Relaxed surfaces of TaVNb2Te8 (P-1)

Miller indices refer to the conventional cell with roughly a = 9.8 Å, b = 14.6 Å, c = 9.6 Å, alpha = 90.0°, beta = 132.5°, gamma = 79.3°. A slab's termination, or an adsorbate's site, needn't be the most stable one. Unless it was free, the lattice is the bulk crystal's, which may come from another functional.

A (001) slab (12 Nb, 6 Ta, 48 Te and 6 V atoms, net moment 11.3 μB), relaxed in r2SCAN:
72
Lattice="10.0146 0 0 -2.7606 14.6313 0 0 0 25.6832" pbc="T T F"
Te 5.792 10.637 7.416
Te -1.47 13.035 7.372
Te 0.794 2 7.5
Te -0.027 5.643 7.505
Te -0.721 9.328 7.532
Te 5.165 14.201 7.455
Te 7.254 3.274 7.553
Te 6.528 6.921 7.572
Te 3.685 4.387 7.692
Te 2.97 8.081 7.691
Te 2.223 11.86 7.681
Te 4.361 0.85 7.765
Ta 1.347 9.739 9.205
Ta 0.015 0.013 9.33
Nb 1.965 5.875 9.302
V -1.366 7.293 9.32
Nb 5.321 8.764 9.346
Nb 7.827 11.146 9.304
V 4.529 12.211 9.276
Nb 0.398 13.442 9.313
Nb 6.869 1.19 9.353
V 2.741 2.405 9.384
Nb -0.555 3.502 9.351
Ta 5.959 4.914 9.433
Te 4.318 6.557 10.935
Te 2.914 13.786 10.868
Te 5.055 2.79 10.955
Te 3.605 10.229 10.962
Te 7.998 5.296 11.136
Te 0.749 7.711 11.054
Te 7.324 8.983 11.123
Te 0.019 11.354 11.09
Te 6.485 12.633 11.141
Te 2.107 0.432 11.202
Te 1.49 4.001 11.219
Te 8.753 1.608 11.268
Te 4.991 14.238 14.415
Te 4.383 0.783 14.481
Te 7.259 3.213 14.542
Te 5.746 10.55 14.547
Te 2.24 11.845 14.464
Te 3.711 4.492 14.593
Te 6.42 6.863 14.56
Te 2.981 8.135 14.629
Te 0.125 5.617 14.721
Te -0.589 9.289 14.748
Te -1.325 13.056 14.728
Te 0.816 2.06 14.815
Nb 9.636 0.024 16.33
Nb 8.424 7.082 16.337
Ta 7.785 10.932 16.25
Nb 4.285 12.344 16.333
V 0.989 13.441 16.299
Ta 6.476 1.202 16.354
Nb 3.332 2.404 16.37
V 9.216 3.635 16.407
Nb 5.918 4.7 16.379
V 5.096 8.553 16.363
Nb 1.764 9.971 16.381
Ta 2.382 6.107 16.478
Te 2.13 0.364 17.918
Te 1.507 3.986 18.002
Te 0.76 7.765 17.992
Te 0.044 11.459 17.991
Te 7.216 8.925 18.112
Te 6.49 12.572 18.13
Te 8.579 1.645 18.228
Te 4.451 6.518 18.151
Te 3.756 10.203 18.179
Te 2.936 13.846 18.183
Te 5.199 2.812 18.312
Te 7.952 5.209 18.267
